Relaxed structures from a DFT study of atomic I adsorbed on Si-terminated CoSi2(111) precovered with 16.1 Si per nm²

They can include metastable forms and reference structures, such as a clean host or a free molecule. Learned potentials proposed many of the starting structures, and made any amorphous part.

A slab (Co36ISi90), relaxed in rev-vdW-DF2 with the first 54 atoms held:
127
Lattice="11.3475 0 0 -5.6737 9.8272 0 0 0 30" pbc="T T F"
Si 0 2.184 6
Si 3.783 2.184 6
Si 7.565 2.184 6
Si -1.891 5.46 6
Si 1.891 5.46 6
Si 5.674 5.46 6
Si -3.782 8.735 6
Si 0 8.735 6
Si 3.783 8.735 6
Co 1.891 1.092 6.772
Co 5.674 1.092 6.772
Co 9.456 1.092 6.772
Co 0 4.368 6.772
Co 3.783 4.368 6.772
Co 7.565 4.368 6.772
Co -1.891 7.643 6.772
Co 1.891 7.643 6.772
Co 5.674 7.643 6.772
Si 0 0 7.544
Si 3.783 0 7.544
Si 7.565 0 7.544
Si -1.891 3.276 7.544
Si 1.891 3.276 7.544
Si 5.674 3.276 7.544
Si -3.783 6.552 7.544
Si 0 6.552 7.544
Si 3.783 6.552 7.544
Si 1.891 1.092 9.088
Si 5.674 1.092 9.088
Si 9.456 1.092 9.088
Si 0 4.368 9.088
Si 3.783 4.368 9.088
Si 7.565 4.368 9.088
Si -1.891 7.643 9.088
Si 1.891 7.643 9.088
Si 5.674 7.643 9.088
Co 0 0 9.861
Co 3.783 0 9.861
Co 7.565 0 9.861
Co -1.891 3.276 9.861
Co 1.891 3.276 9.861
Co 5.674 3.276 9.861
Co -3.783 6.552 9.861
Co 0 6.552 9.861
Co 3.783 6.552 9.861
Si 0 2.184 10.633
Si 3.783 2.184 10.633
Si 7.565 2.184 10.633
Si -1.891 5.46 10.633
Si 1.891 5.46 10.633
Si 5.674 5.46 10.633
Si -3.782 8.735 10.633
Si 0 8.735 10.633
Si 3.783 8.735 10.633
Si -1.86 3.258 12.182
Si 1.925 3.256 12.185
Si 5.707 3.257 12.184
Si -3.751 6.533 12.186
Si 0.031 6.533 12.182
Si 3.815 6.534 12.183
Si -5.642 9.808 12.183
Si -1.859 9.808 12.183
Si 1.923 9.809 12.181
Co 0.029 2.168 12.944
Co 3.811 2.168 12.946
Co 7.593 2.168 12.948
Co -1.863 5.444 12.949
Co 1.919 5.442 12.944
Co 0.028 8.719 12.948
Co 3.811 8.719 12.947
Co 5.7 5.443 12.95
Co -3.755 8.721 12.95
Si 1.913 1.075 13.712
Si 5.701 1.076 13.706
Si 9.474 1.076 13.706
Si 0.017 4.358 13.71
Si 3.808 4.357 13.712
Si 7.587 4.355 13.711
Si -1.869 7.631 13.711
Si 1.914 7.636 13.706
Si 5.696 7.631 13.712
Si -0.002 2.153 15.23
Si 3.831 2.155 15.234
Si 7.589 2.17 15.25
Si 1.917 5.476 15.231
Si 0.024 8.722 15.25
Si 3.805 8.722 15.249
Si -1.871 5.448 15.251
Si 5.698 5.447 15.252
Si -3.759 8.72 15.252
Co 1.913 1.082 16.071
Co 5.698 1.078 16.055
Co 9.477 1.078 16.055
Co 0.023 4.354 16.064
Co 3.802 4.353 16.071
Co 7.586 4.354 16.053
Co -1.869 7.632 16.053
Co 1.914 7.632 16.055
Co 5.694 7.632 16.053
Si 1.907 3.266 16.53
Si -1.876 3.262 16.785
Si 5.697 3.262 16.788
Si -3.763 6.54 16.779
Si 0.019 6.545 16.784
Si 3.803 6.545 16.788
Si -5.658 9.813 16.787
Si -1.868 9.814 16.788
Si 1.911 9.815 16.78
Si 1.915 1.05 18.397
Si 5.7 1.076 18.379
Si 9.478 1.076 18.378
Si 0.007 4.363 18.391
Si 3.83 4.367 18.397
Si 7.59 4.355 18.38
Si -1.868 7.628 18.38
Si 1.915 7.632 18.378
Si 5.697 7.629 18.381
Si 1.918 3.26 19.305
Si -1.879 3.257 19.421
Si 5.713 3.257 19.425
Si -3.759 6.538 19.419
Si 0.022 6.55 19.421
Si 3.809 6.552 19.426
Si -5.661 9.804 19.425
Si -1.856 9.802 19.425
Si 1.915 9.813 19.419
I 1.91 3.264 21.782
